Relaxed structures from a DFT study of interstitial H in amorphous In-Ga-Zn oxide (In:Ga:Zn = 2:1:1)

They can include metastable forms and reference structures, such as a clean host or a free molecule. Learned potentials proposed many of the starting structures, and made any amorphous part.

A periodic cell (Ga18HIn36O99Zn18, charge +1), relaxed in HSE06:
172
Lattice="13.1053 0 0 0 13.1053 0 0 0 13.1053" pbc="T T T"
O 2.044 2.241 0.058
O 4.894 11.341 0.098
O 2.325 5.396 0.219
O 9.025 4.394 0.422
O 10.828 6.673 0.447
In 2.784 11.027 0.445
In 11.195 4.608 0.492
Zn 11.95 11.907 0.534
O 6.428 0.522 0.64
O 12.413 1.004 0.603
In 8.556 0.058 0.659
Ga 1.143 0.724 0.682
In 4.487 5.569 0.817
In 8.012 6.284 0.854
Ga 9.005 9.796 0.91
O 7.841 8.348 1.114
In 5.472 2.335 1.16
O 1.807 9.306 1.201
In 1.017 6.944 1.27
In 1.864 3.752 1.474
O 13.093 5.116 1.635
O 4.946 8.64 1.561
O 10.343 12.48 1.591
O 6.254 5.713 1.913
O 8.93 1.611 2.124
O 12.652 11.169 2.116
In 5.454 12.055 2.056
H 3.181 0.862 2.228
In 11.014 1.35 2.179
O 4.182 1.042 2.28
O 1.735 0.23 2.359
O 10.939 3.497 2.351
O 3.742 4.226 2.385
O 12.68 8.026 2.413
Ga 0.415 9.646 2.374
O 3.562 11.1 2.427
O 6.792 3.028 2.546
In 8.825 3.796 2.508
In 10.639 7.661 2.546
O 9.902 9.61 2.514
O 2.626 7.011 2.568
O 7.016 10.764 2.571
O 9.221 6.057 2.727
O 0.621 2.778 2.782
In 6.594 8.748 2.83
In 3.309 8.949 2.859
In 10.917 11.33 3.319
In 12.585 4.283 3.545
Zn 7.58 1.44 3.623
O 6.239 0.113 3.653
Zn 3.136 5.583 3.697
Zn 2.275 11.838 3.736
In 5.89 4.452 3.771
O 11.716 0.53 3.931
O 1.5 9.804 3.928
In 0.672 1.105 4.07
Ga 4.481 1.146 4.21
Zn 7.585 11.694 4.196
O 4.787 9.064 4.348
O 6.971 7.574 4.462
O 2.67 1.81 4.647
O 7.912 4.475 4.608
O 9.424 11.835 4.638
O 10.306 7.826 4.708
O 4.723 5.791 4.761
In 8.655 6.46 4.848
O 3.909 12.564 4.807
O 5.343 2.621 4.938
O 8.816 1.768 5.015
O 1.759 5.003 4.955
O 11.945 10.364 4.987
O 11.56 5.078 5.06
Zn 10.149 0.437 5.268
Ga 5.16 7.497 5.347
Ga 0.353 9.351 5.348
O 1.101 12.517 5.269
Zn 4.742 10.785 5.407
O 0.197 2.778 5.514
Ga 2.021 3.245 5.579
O 0.345 7.499 5.651
O 6.612 11 5.715
Zn 10.366 9.558 5.766
O 3.139 7.709 6.102
Ga 1.85 6.438 6.162
In 8.206 3.203 6.341
In 11.499 6.848 6.278
In 2.828 12.85 6.624
In 11.976 3.814 6.695
O 9.508 6.26 6.816
Zn 4.876 2.574 6.868
O 3.501 10.883 6.859
In 12.879 12.115 6.903
O 11.018 0.09 7.012
O 5.784 7.333 7.03
O 0.72 10.165 6.982
O 2.943 3.023 7.088
O 9.342 10.311 7.218
Ga 7.544 10.702 7.181
O 10.089 3.219 7.256
O 11.212 8.585 7.426
O 6.805 2.089 7.485
In 2.559 9.165 7.493
Zn 6.32 0.272 7.828
O 1.15 0.404 7.788
O 4.423 0.62 7.759
O 2.049 5.462 7.838
O 7.53 4.652 7.895
O 12.256 5.551 7.878
Zn 5.825 5.683 7.909
Zn 10.717 1.699 8.185
O 7.752 12.246 8.226
O 4.954 4.026 8.415
O 1.007 7.96 8.437
Ga 8.972 5.64 8.456
Zn 5.484 8.493 8.512
O 7.028 9.603 8.543
In 10.009 12.012 8.529
O 12.436 2.779 8.631
Ga 3.083 4.025 8.656
Ga 0.67 6.235 8.798
In 9.597 8.777 8.818
In 12.631 9.339 8.841
O 12.097 11.403 8.81
Ga 0.786 1.676 9.056
Zn 6.689 3.243 9.087
O 3.808 9.184 9.137
O 8.38 7.219 9.322
Zn 3.534 0.552 9.509
O 2.369 2.459 9.643
O 10.002 0.764 9.683
O 5.604 6.76 9.714
O 9.762 4.841 9.922
O 2.481 12.037 9.904
In 11.694 4.282 9.975
O 9.334 10.594 9.986
O 11.242 8.286 10.111
Ga 3.649 10.664 10.173
In 7.241 10.888 10.202
O 5.25 11.501 10.348
O 0.195 5.454 10.377
O 3.306 4.721 10.517
O 0.095 0.893 10.557
O 7.686 2.823 10.639
O 0.65 9.868 10.619
O 2.467 7.17 10.652
Ga 7.133 7.297 10.707
In 0.482 11.947 10.719
Ga 8.549 1.218 10.772
Ga 4.129 6.414 10.751
O 7.442 12.894 10.991
O 4.405 1.204 11.111
O 6.726 9.021 11.302
Ga 1.72 8.634 11.418
Zn 8.539 4.356 11.521
In 3.335 2.872 11.598
Zn 1.589 5.668 11.599
In 11.531 1.238 11.749
Zn 10.084 10.984 11.712
O 3.238 9.716 11.849
O 11.67 12.112 11.779
O 11.598 3.425 11.898
O 7.661 6.071 11.912
In 5.589 12.882 11.915
In 11.531 7.965 12.09
O 9.535 1.233 12.342
O 4.767 6.943 12.387
O 0.485 7.637 12.455
In 5.229 9.041 12.713
O 1.402 12.299 12.756
O 4.777 3.648 12.919
O 10.534 9.532 12.915
O 8.455 11.221 12.976

A periodic cell (Ga18HIn36O99Zn18, charge +1), relaxed in r2SCAN:
172
Lattice="13.1053 0 0 0 13.1053 0 0 0 13.1053" pbc="T T T"
O 5.024 11.309 0.067
O 2.204 2.084 0.257
O 2.324 5.492 0.272
O 10.502 6.786 0.334
O 8.961 4.376 0.413
In 11.098 4.663 0.421
Zn 11.529 11.379 0.402
In 2.996 10.88 0.461
In 8.561 0.058 0.638
O 6.488 0.524 0.56
O 12.372 1.119 0.557
H 0.683 11.675 0.573
Ga 1.034 0.762 0.76
In 8.014 6.329 0.801
In 4.387 5.594 0.865
O 7.616 8.445 0.947
Ga 8.821 9.904 0.963
In 5.705 2.401 1.071
O 1.865 9.299 1.243
In 1.043 6.898 1.264
O 12.659 5.46 1.6
O 4.863 8.747 1.6
O 10.311 12.412 1.554
O 6.23 5.817 1.9
O 12.677 11.171 1.921
In 5.501 12.154 2.009
In 11.011 1.341 2.124
O 8.934 1.576 2.094
O 4.389 1.273 2.288
In 2.643 2.584 2.308
O 10.927 3.478 2.334
O 12.694 8.088 2.41
Ga 0.448 9.675 2.367
O 7.132 10.775 2.409
O 1.549 0.34 2.484
In 10.673 7.651 2.47
O 9.859 9.611 2.471
O 3.618 11.214 2.471
O 6.894 3.082 2.577
In 8.868 3.855 2.559
O 3.933 4.234 2.555
O 9.19 6.108 2.701
O 2.596 7.01 2.665
O 0.61 2.843 2.844
In 6.531 8.784 2.863
In 3.258 8.956 2.957
In 10.969 11.349 3.293
In 12.593 4.434 3.378
Zn 7.629 1.456 3.602
O 6.341 0.069 3.662
In 5.891 4.511 3.748
Zn 2.347 12.048 3.714
Zn 3.102 5.567 3.754
O 11.633 0.444 3.903
O 1.503 9.901 3.932
Zn 7.665 11.66 4.093
In 0.5 1.172 4.179
Ga 4.661 1.194 4.18
O 2.765 2.069 4.418
O 4.784 9.098 4.372
O 6.959 7.603 4.472
O 7.937 4.518 4.621
O 10.351 7.836 4.66
O 9.459 11.759 4.654
O 4.709 5.797 4.823
In 8.664 6.504 4.839
O 3.946 12.716 4.877
O 8.85 1.785 5
O 5.506 2.62 5.014
O 1.73 5.008 5.031
O 11.614 5.044 5.037
O 11.985 10.421 4.972
Zn 10.098 0.403 5.267
Ga 0.369 9.352 5.323
O 1.165 12.618 5.307
Ga 5.139 7.51 5.369
Zn 4.754 10.869 5.377
O 6.647 10.856 5.522
Ga 2.048 3.268 5.635
O 0.361 7.504 5.572
O 0.289 2.624 5.738
Zn 10.363 9.567 5.671
O 3.143 7.729 6.087
Ga 1.842 6.462 6.217
In 11.54 6.826 6.245
In 8.163 3.196 6.329
In 12 3.8 6.684
In 2.857 12.884 6.724
O 9.534 6.295 6.802
O 3.542 10.913 6.848
Zn 4.93 2.544 6.901
In 12.875 12.104 6.86
O 11.021 0.098 6.975
O 5.792 7.329 7.039
O 0.736 10.167 6.968
Ga 7.52 10.659 7.043
O 2.971 2.883 7.117
O 9.324 10.265 7.132
O 10.078 3.257 7.25
O 11.238 8.591 7.349
In 2.581 9.194 7.475
O 6.84 2.055 7.562
O 1.142 0.302 7.917
O 4.428 0.618 7.897
O 7.496 4.652 7.86
O 2.106 5.396 7.864
O 12.307 5.535 7.894
Zn 5.771 5.668 7.883
Zn 6.303 0.264 7.97
O 7.751 12.212 8.075
Zn 10.686 1.718 8.156
O 1.021 7.881 8.297
O 4.955 3.998 8.419
Ga 8.957 5.619 8.407
O 6.951 9.605 8.418
In 9.962 12.002 8.437
Zn 5.428 8.476 8.513
O 12.415 2.745 8.648
Ga 3.097 3.951 8.701
In 9.578 8.739 8.711
In 12.638 9.262 8.778
O 12.07 11.37 8.771
Ga 0.759 6.189 8.862
Ga 0.768 1.669 9.094
Zn 6.681 3.266 9.115
O 8.331 7.208 9.227
O 3.767 9.18 9.155
Zn 3.483 0.563 9.622
O 9.995 0.741 9.63
O 2.344 2.445 9.708
O 5.546 6.742 9.691
In 11.675 4.307 9.935
O 9.729 4.857 9.893
O 9.271 10.567 9.87
O 11.195 8.298 10.07
In 7.17 10.876 10.066
O 2.439 12.055 10.086
Ga 3.599 10.641 10.228
O 5.193 11.522 10.285
O 0.213 5.425 10.424
O 0.658 9.828 10.518
In 0.321 11.895 10.511
O 0.125 0.873 10.627
O 3.313 4.698 10.559
O 2.396 7.13 10.632
Ga 7.115 7.262 10.623
Ga 8.539 1.227 10.705
O 7.674 2.836 10.656
Ga 4.095 6.425 10.79
O 7.388 12.923 10.773
O 4.391 1.246 11.184
O 6.757 9.014 11.175
Ga 1.687 8.611 11.431
Zn 8.546 4.365 11.503
Zn 9.922 11.011 11.575
In 11.504 1.224 11.737
In 3.294 2.901 11.745
Zn 1.593 5.585 11.673
O 11.604 12.068 11.715
O 11.486 3.433 11.843
O 3.218 9.668 11.847
O 7.654 6.073 11.857
In 5.613 12.884 11.855
In 11.453 8.035 12.075
O 9.498 1.2 12.287
O 4.806 6.961 12.397
O 0.397 7.742 12.489
In 5.527 8.944 12.813
O 4.816 3.717 12.946
O 10.514 9.692 12.931
O 8.366 11.249 12.866
O 1.305 12.119 13.049

A periodic cell (Ga18HIn36O99Zn18, charge +1), relaxed in HSE06:
172
Lattice="13.1053 0 0 0 13.1053 0 0 0 13.1053" pbc="T T T"
O 1.278 12.147 0.001
O 4.958 11.368 0.075
O 2.196 2.109 0.276
O 2.345 5.507 0.261
O 10.554 6.777 0.328
O 8.974 4.39 0.401
In 11.103 4.666 0.415
Zn 11.531 11.367 0.417
In 2.957 10.931 0.475
In 8.576 0.049 0.637
O 6.5 0.509 0.568
O 12.37 1.163 0.582
H 0.667 11.714 0.648
Ga 1.025 0.798 0.795
In 4.408 5.543 0.833
In 8.008 6.318 0.791
Ga 8.885 9.858 0.933
O 7.72 8.402 1.013
In 5.707 2.367 1.084
O 1.87 9.328 1.233
In 1.045 6.872 1.263
O 12.693 5.41 1.571
O 4.875 8.754 1.558
O 10.329 12.427 1.564
O 6.233 5.793 1.872
O 12.686 11.153 1.929
In 5.503 12.123 2.014
In 11.001 1.341 2.14
O 8.933 1.575 2.086
O 4.369 1.29 2.285
In 2.641 2.603 2.329
O 10.912 3.476 2.324
O 12.687 8.066 2.373
Ga 0.447 9.649 2.366
O 9.915 9.621 2.45
O 7.089 10.764 2.447
O 1.53 0.353 2.509
In 8.862 3.858 2.526
O 3.926 4.248 2.545
In 10.665 7.654 2.47
O 3.611 11.213 2.477
O 6.899 3.088 2.559
O 9.209 6.091 2.691
O 2.55 7.049 2.687
In 6.542 8.763 2.807
O 0.617 2.851 2.879
In 3.268 8.97 2.926
In 10.976 11.349 3.294
In 12.567 4.425 3.353
O 6.325 0.077 3.641
Zn 7.625 1.46 3.599
In 5.889 4.498 3.733
Zn 3.118 5.602 3.739
Zn 2.335 12.054 3.719
O 11.636 0.465 3.91
O 1.496 9.883 3.926
Zn 7.641 11.642 4.118
In 0.497 1.183 4.204
Ga 4.654 1.187 4.167
O 4.784 9.087 4.345
O 2.759 2.072 4.423
O 6.98 7.622 4.443
O 7.936 4.512 4.609
O 9.456 11.75 4.634
O 10.34 7.82 4.655
O 4.74 5.819 4.784
In 8.66 6.495 4.815
O 11.97 10.38 4.943
O 3.935 12.72 4.875
O 8.82 1.751 5.024
O 5.486 2.626 4.985
O 1.775 5.014 5.036
O 11.658 5.044 5.032
Zn 10.097 0.385 5.268
Ga 5.175 7.518 5.344
Ga 0.364 9.35 5.319
O 1.149 12.63 5.33
Zn 4.738 10.849 5.37
Ga 2.053 3.275 5.635
O 0.358 7.507 5.609
O 6.624 10.903 5.579
Zn 10.36 9.558 5.683
O 0.301 2.628 5.764
O 3.141 7.726 6.113
Ga 1.852 6.458 6.213
In 11.53 6.825 6.235
In 8.186 3.204 6.318
In 12.003 3.804 6.678
In 2.858 12.874 6.715
O 9.533 6.27 6.776
O 3.498 10.9 6.82
Zn 4.928 2.572 6.881
In 12.893 12.111 6.898
O 11.03 0.063 6.98
O 5.787 7.344 7.026
O 0.712 10.164 6.968
O 2.982 2.902 7.116
Ga 7.51 10.657 7.08
O 10.098 3.222 7.212
O 9.311 10.251 7.151
O 11.226 8.573 7.37
O 6.829 2.076 7.526
In 2.557 9.188 7.472
O 1.158 0.301 7.935
Zn 6.31 0.278 7.909
O 4.419 0.597 7.886
O 7.513 4.658 7.854
O 2.091 5.397 7.87
O 12.296 5.532 7.877
Zn 5.795 5.683 7.88
Zn 10.704 1.7 8.15
O 7.745 12.215 8.094
O 1.015 7.893 8.343
O 4.954 4.021 8.42
Ga 8.961 5.642 8.398
In 9.949 11.994 8.436
Zn 5.404 8.48 8.506
O 6.918 9.622 8.452
O 12.412 2.749 8.656
Ga 3.097 3.953 8.7
In 9.598 8.75 8.741
Ga 0.729 6.186 8.839
In 12.637 9.264 8.789
O 12.071 11.361 8.789
Ga 0.762 1.671 9.102
Zn 6.691 3.267 9.093
O 3.746 9.216 9.142
O 8.343 7.229 9.235
Zn 3.477 0.571 9.613
O 9.962 0.722 9.598
O 2.336 2.448 9.709
O 5.553 6.756 9.692
In 11.68 4.3 9.942
O 9.749 4.868 9.867
O 9.258 10.57 9.876
O 11.209 8.327 10.094
In 7.16 10.876 10.092
O 2.427 12.068 10.126
Ga 3.589 10.662 10.226
O 5.191 11.514 10.323
O 0.201 5.437 10.413
O 0.679 9.839 10.529
In 0.307 11.896 10.517
O 0.098 0.868 10.618
O 7.694 2.823 10.63
O 3.311 4.679 10.568
O 2.43 7.138 10.641
Ga 7.115 7.281 10.634
Ga 8.54 1.206 10.702
Ga 4.105 6.39 10.775
O 7.393 12.901 10.824
O 4.383 1.244 11.182
O 6.724 9.016 11.219
Ga 1.702 8.61 11.423
Zn 8.55 4.367 11.478
Zn 9.942 11.018 11.571
Zn 1.597 5.607 11.659
O 11.618 12.078 11.735
In 11.517 1.231 11.771
In 3.294 2.885 11.753
O 11.481 3.437 11.841
O 7.668 6.081 11.846
O 3.246 9.67 11.865
In 5.603 12.898 11.864
In 11.489 8.024 12.083
O 9.511 1.175 12.274
O 4.809 6.92 12.381
O 0.426 7.733 12.487
In 5.335 8.95 12.72
O 4.826 3.67 12.949
O 10.547 9.68 12.908
O 8.412 11.238 12.899

A periodic cell (Ga18HIn36O99Zn18, charge +1), relaxed in r2SCAN:
172
Lattice="13.1053 0 0 0 13.1053 0 0 0 13.1053" pbc="T T T"
O 4.873 11.377 0.102
O 2.098 2.14 0.234
O 10.451 6.687 0.24
O 8.911 4.309 0.435
In 11.041 4.618 0.442
O 2.212 5.507 0.386
In 2.809 11.021 0.441
O 6.486 0.502 0.503
Zn 11.958 11.896 0.515
O 12.31 0.956 0.56
Ga 8.802 9.652 0.644
Ga 1.054 0.689 0.702
In 8.501 12.989 0.656
In 7.921 6.259 0.8
O 7.472 8.363 0.844
In 4.323 5.596 0.891
In 5.778 2.399 1.049
O 1.785 9.383 1.252
In 0.957 6.97 1.352
O 4.813 8.672 1.626
O 10.251 12.31 1.55
O 12.416 5.642 1.781
O 6.18 5.754 1.902
In 5.386 12.191 2.018
In 10.907 1.293 2.082
O 8.861 1.496 2.067
In 2.655 2.676 2.221
O 12.515 11.287 2.222
O 4.382 1.336 2.261
O 10.91 3.408 2.346
O 12.611 8.247 2.346
O 9.579 9.297 2.322
In 10.713 7.446 2.42
Ga 0.41 9.813 2.398
O 7.007 10.847 2.411
O 1.549 0.355 2.46
O 3.53 11.235 2.48
O 6.884 3.071 2.619
In 8.848 3.834 2.606
O 3.88 4.323 2.617
O 9.141 6.033 2.682
O 0.63 2.925 2.792
O 2.476 7.102 2.763
In 6.541 8.824 2.806
In 3.229 9.029 2.957
In 10.61 10.892 3.139
In 12.556 4.414 3.435
Zn 7.633 1.436 3.638
H 12.144 12.758 3.573
O 6.28 0.119 3.659
In 5.858 4.513 3.777
Zn 3.097 5.684 3.818
Zn 2.3 12.039 3.768
O 11.776 0.51 3.875
O 1.474 9.953 3.967
Zn 7.522 11.677 4.125
Ga 4.647 1.248 4.168
In 0.696 1.31 4.187
O 2.775 2.172 4.384
O 6.959 7.634 4.42
O 4.772 9.148 4.374
O 9.378 11.785 4.52
O 10.361 7.764 4.627
O 7.923 4.523 4.661
In 8.641 6.518 4.846
O 4.731 5.848 4.86
O 11.863 10.311 4.856
O 3.925 12.778 4.886
O 8.932 1.812 4.965
O 5.503 2.641 5.046
O 11.563 5.007 5.082
O 1.757 5.08 5.11
Zn 9.998 0.292 5.336
Ga 0.291 9.355 5.299
O 1.157 12.697 5.327
Ga 5.175 7.575 5.366
Zn 4.747 10.893 5.408
O 0.333 7.508 5.546
O 6.63 10.844 5.594
O 0.349 2.708 5.739
Ga 2.126 3.36 5.677
Zn 10.375 9.455 5.746
O 3.154 7.758 6.126
In 8.186 3.194 6.348
Ga 1.815 6.537 6.301
In 11.546 6.798 6.273
In 12.03 3.799 6.734
O 9.519 6.363 6.836
In 2.939 12.972 6.764
O 0.694 10.188 6.933
O 3.515 10.974 6.857
In 12.95 12.176 6.944
O 11.064 0.118 6.953
Zn 5.007 2.478 6.966
O 5.85 7.413 7.039
O 3.027 2.837 7.131
O 9.316 10.198 7.146
Ga 7.553 10.787 7.111
O 10.088 3.268 7.278
O 11.274 8.576 7.364
In 2.578 9.249 7.462
O 6.898 2.089 7.627
O 8.032 12.44 7.793
O 1.218 0.364 7.936
O 7.494 4.706 7.864
O 2.113 5.38 7.919
O 12.334 5.535 7.939
Zn 5.758 5.723 7.853
O 4.561 0.604 7.979
Zn 10.673 1.714 8.159
O 1.027 7.861 8.221
Zn 6.495 0.316 8.34
O 4.969 4.043 8.43
Ga 8.935 5.677 8.432
Zn 5.492 8.568 8.515
O 6.918 9.829 8.532
In 10.023 12.003 8.454
O 12.414 2.745 8.673
Ga 3.121 3.944 8.713
In 9.609 8.744 8.735
In 12.679 9.306 8.767
O 12.101 11.405 8.801
Ga 0.809 6.212 8.95
Ga 0.771 1.687 9.13
Zn 6.703 3.347 9.138
O 3.769 9.168 9.143
O 8.302 7.261 9.274
Zn 3.498 0.596 9.618
O 10.064 0.781 9.701
O 2.36 2.445 9.716
O 5.504 6.761 9.675
In 11.661 4.325 9.935
O 9.728 4.917 9.914
O 9.322 10.59 9.906
O 11.256 8.285 10.035
O 2.523 12.046 10.046
Ga 3.626 10.601 10.248
In 7.264 10.774 10.378
O 5.254 11.375 10.437
O 7.211 13.044 10.437
O 0.178 5.439 10.486
O 0.721 9.835 10.5
O 0.125 0.891 10.645
O 3.281 4.688 10.587
O 2.326 7.105 10.591
Ga 8.514 1.214 10.698
O 7.697 2.845 10.665
Ga 4.044 6.407 10.746
Ga 7.059 7.212 10.655
In 0.487 11.921 10.721
O 4.388 1.275 11.193
O 6.678 8.923 11.259
Ga 1.679 8.596 11.45
Zn 8.567 4.353 11.513
Zn 10.137 10.963 11.588
In 11.44 1.21 11.662
In 3.255 2.895 11.755
O 11.424 3.401 11.85
Zn 1.539 5.622 11.765
O 11.677 12.064 11.757
In 5.559 12.879 11.839
O 7.562 5.984 11.858
O 3.211 9.637 11.891
In 11.457 7.928 12.026
O 9.433 1.03 12.287
O 4.678 6.925 12.388
O 0.397 7.7 12.498
O 8.281 11.143 12.658
In 5.293 8.938 12.792
O 10.429 9.525 12.822
O 1.268 12.207 12.852
O 4.731 3.693 13.024

A periodic cell (Ga18HIn36O99Zn18, charge +1), relaxed in HSE06:
172
Lattice="13.1053 0 0 0 13.1053 0 0 0 13.1053" pbc="T T T"
O 4.899 11.341 0.088
O 2.117 2.15 0.235
O 10.503 6.702 0.257
O 8.939 4.337 0.398
In 11.066 4.641 0.43
O 2.272 5.541 0.359
In 2.826 11.013 0.427
Zn 11.921 11.907 0.542
O 6.472 0.47 0.589
O 12.342 0.966 0.583
In 8.531 13.042 0.613
Ga 1.08 0.694 0.714
Ga 8.88 9.631 0.705
In 4.379 5.554 0.83
In 7.945 6.261 0.775
O 7.537 8.35 0.87
In 5.732 2.355 1.072
O 1.791 9.4 1.241
In 0.984 6.949 1.335
O 4.825 8.671 1.604
O 10.263 12.38 1.606
O 12.488 5.59 1.738
O 6.204 5.759 1.875
In 5.42 12.121 2.023
In 10.911 1.324 2.072
O 8.868 1.544 2.054
In 2.63 2.704 2.227
O 12.502 11.247 2.22
O 4.318 1.356 2.256
O 10.901 3.428 2.326
O 12.625 8.204 2.334
In 10.719 7.458 2.436
O 9.628 9.3 2.376
Ga 0.404 9.78 2.386
O 1.512 0.341 2.477
In 8.833 3.832 2.531
O 6.954 10.779 2.541
O 3.539 11.228 2.452
O 6.873 3.084 2.581
O 3.885 4.329 2.566
O 9.162 6.027 2.669
O 0.621 2.92 2.805
O 2.428 7.152 2.796
In 6.541 8.755 2.785
In 3.241 9.041 2.934
In 10.613 10.923 3.16
In 12.539 4.411 3.41
O 6.248 0.127 3.636
Zn 7.613 1.443 3.601
H 12.12 12.797 3.584
In 5.855 4.506 3.744
Zn 2.265 12.029 3.73
Zn 3.106 5.695 3.752
O 11.755 0.545 3.882
O 1.465 9.952 3.953
Ga 4.608 1.229 4.137
In 0.687 1.312 4.196
Zn 7.488 11.678 4.185
O 2.736 2.171 4.386
O 6.981 7.65 4.441
O 4.773 9.14 4.378
O 9.359 11.776 4.534
O 7.914 4.515 4.627
O 10.35 7.75 4.646
O 4.736 5.864 4.789
In 8.644 6.495 4.825
O 3.869 12.765 4.85
O 11.844 10.285 4.855
O 8.872 1.759 4.98
O 5.439 2.655 4.981
O 11.612 5.021 5.073
O 1.775 5.087 5.059
Zn 10.016 0.293 5.314
Ga 0.291 9.372 5.3
O 1.09 12.689 5.327
Ga 5.168 7.561 5.359
Zn 4.698 10.871 5.396
O 0.334 7.531 5.618
O 0.325 2.72 5.733
Ga 2.089 3.374 5.655
Zn 10.372 9.456 5.782
O 6.552 11.115 5.762
O 3.147 7.766 6.15
Ga 1.838 6.519 6.246
In 8.212 3.211 6.307
In 11.529 6.805 6.27
In 12.015 3.808 6.726
In 2.857 12.926 6.709
O 9.523 6.274 6.8
O 3.443 10.95 6.825
Zn 4.942 2.576 6.889
O 0.652 10.197 6.941
O 11.005 0.08 6.981
O 5.826 7.37 7.026
In 12.911 12.175 6.974
O 2.991 2.927 7.122
O 10.101 3.217 7.227
O 9.317 10.264 7.175
Ga 7.529 10.71 7.18
O 11.214 8.555 7.407
O 6.859 2.08 7.493
In 2.522 9.238 7.478
Zn 6.356 0.269 7.867
O 1.183 0.383 7.907
O 4.465 0.623 7.853
O 7.52 4.66 7.869
O 2.1 5.43 7.898
O 12.318 5.54 7.916
Zn 5.808 5.7 7.881
Zn 10.686 1.706 8.18
O 7.83 12.271 8.175
O 0.995 7.931 8.338
O 4.968 4.029 8.425
Ga 8.96 5.645 8.424
Zn 5.444 8.509 8.508
O 6.977 9.643 8.54
In 10.002 11.996 8.516
O 12.413 2.755 8.68
Ga 3.112 3.98 8.712
In 9.59 8.755 8.789
In 12.63 9.326 8.812
O 12.074 11.401 8.812
Ga 0.759 6.229 8.893
Ga 0.779 1.692 9.125
Zn 6.709 3.257 9.08
O 3.766 9.213 9.113
O 8.346 7.22 9.281
Zn 3.533 0.576 9.583
O 10.03 0.756 9.692
O 2.365 2.456 9.706
O 5.536 6.762 9.685
O 9.754 4.851 9.885
In 11.695 4.321 9.963
O 9.326 10.568 9.952
O 2.504 12.051 10.011
O 11.24 8.294 10.078
Ga 3.646 10.64 10.22
In 7.241 10.848 10.244
O 5.249 11.484 10.338
O 0.204 5.455 10.451
O 0.123 0.886 10.628
O 7.694 2.799 10.629
O 3.304 4.687 10.586
O 2.398 7.135 10.619
O 0.685 9.857 10.555
Ga 7.086 7.263 10.653
Ga 8.547 1.194 10.759
Ga 4.082 6.401 10.759
In 0.499 11.93 10.768
O 7.413 12.892 10.925
O 4.401 1.245 11.174
O 6.695 8.986 11.25
Ga 1.703 8.616 11.43
Zn 8.538 4.346 11.473
In 11.499 1.235 11.706
In 3.278 2.869 11.735
Zn 1.569 5.661 11.736
Zn 10.109 10.965 11.654
O 7.6 6.017 11.838
O 11.673 12.086 11.779
O 11.511 3.425 11.87
O 3.237 9.669 11.862
In 5.569 12.869 11.882
In 11.508 7.954 12.057
O 9.522 1.152 12.338
O 4.754 6.923 12.38
O 0.441 7.69 12.487
In 5.313 8.95 12.775
O 8.39 11.134 12.843
O 1.33 12.237 12.845
O 10.514 9.532 12.88
O 4.769 3.654 12.988
